Relaxed structures: BiBrTe on ZrS3

In the stack, the two sheets are strained by up to about 3% to share a cell.

The stack (Bi11Br11S54Te11Zr18), relaxed in r2SCAN+rVV10:
105
Lattice="11.1173 0 0 0.412 15.4438 0 0 0 27.0565" pbc="T T F"
S 2.868 2.266 7.022
S 6.573 2.266 7.022
S 10.279 2.266 7.021
S 2.869 4.328 7.028
S 6.574 4.328 7.028
S 10.28 4.328 7.028
S 3.002 7.416 7.025
S 6.708 7.416 7.025
S 10.414 7.416 7.025
S 3.006 9.478 7.028
S 6.712 9.478 7.028
S 10.418 9.478 7.028
S 3.14 12.559 7.019
S 6.846 12.559 7.019
S 10.551 12.559 7.019
S 3.145 14.621 7.03
S 6.851 14.621 7.03
S 10.556 14.621 7.03
Zr 1.015 3.293 8.576
Zr 4.721 3.293 8.577
Zr 8.427 3.294 8.575
Zr 1.152 8.444 8.579
Zr 4.858 8.444 8.578
Zr 8.563 8.444 8.578
Zr 1.289 13.587 8.576
Zr 4.995 13.586 8.576
Zr 8.7 13.587 8.577
S 0.947 0.716 9.482
S 4.652 0.717 9.482
S 8.357 0.724 9.483
S 1.085 5.864 9.486
S 4.789 5.87 9.486
S 8.496 5.871 9.487
S 1.219 11.016 9.492
S 4.926 11.014 9.491
S 8.632 11.016 9.492
S 2.866 3.29 10.429
S 6.574 3.294 10.429
S 10.278 3.292 10.43
S 3.008 8.439 10.433
S 6.713 8.442 10.434
S 10.418 8.441 10.433
S 3.138 13.584 10.432
S 6.844 13.588 10.431
S 10.551 13.586 10.431
Zr 2.796 0.711 11.333
Zr 6.499 0.724 11.335
Zr 10.205 0.718 11.332
Zr 2.941 5.859 11.338
Zr 6.646 5.872 11.336
Zr 10.354 5.865 11.338
Zr 3.07 11.008 11.343
Zr 6.778 11.017 11.344
Zr 10.483 11.013 11.346
S 8.363 1.733 12.923
S 0.946 1.754 12.861
S 4.643 1.754 12.876
S 1.08 4.841 12.921
S 4.8 4.823 12.871
S 8.497 4.826 12.865
S 1.102 6.901 12.872
S 4.791 6.884 12.914
S 8.51 6.887 12.909
S 1.213 9.978 12.901
S 4.934 9.982 12.898
S 8.628 9.979 12.898
S 1.22 12.04 12.905
S 4.914 12.045 12.89
S 8.635 12.041 12.911
S 1.343 15.137 12.901
S 5.061 15.136 12.9
S 8.751 15.116 12.854
Te 7.225 8.135 16.439
Te 3.225 9.536 16.44
Te 10.341 10.942 16.444
Te 6.342 12.347 16.445
Te 2.337 13.75 16.445
Te 5.029 1.11 16.473
Te 1.019 2.523 16.465
Te 8.125 3.916 16.463
Te 4.115 5.327 16.466
Te 11.227 6.725 16.458
Te 9.451 15.156 16.464
Bi 0.317 0.169 18.23
Bi 7.426 1.571 18.241
Bi 3.417 2.979 18.236
Bi 10.525 4.382 18.233
Bi 6.525 5.791 18.224
Bi 2.515 7.194 18.227
Bi 9.625 8.597 18.215
Bi 5.624 9.999 18.214
Bi 1.623 11.401 18.216
Bi 8.733 12.803 18.223
Bi 4.726 14.203 18.226
Br 2.717 0.628 20.079
Br 9.822 2.028 20.085
Br 5.816 3.441 20.081
Br 1.81 4.844 20.079
Br 8.918 6.247 20.077
Br 4.913 7.652 20.075
Br 0.904 9.058 20.074
Br 8.023 10.461 20.074
Br 4.016 11.856 20.078
Br 11.133 13.266 20.076
Br 7.128 14.665 20.081
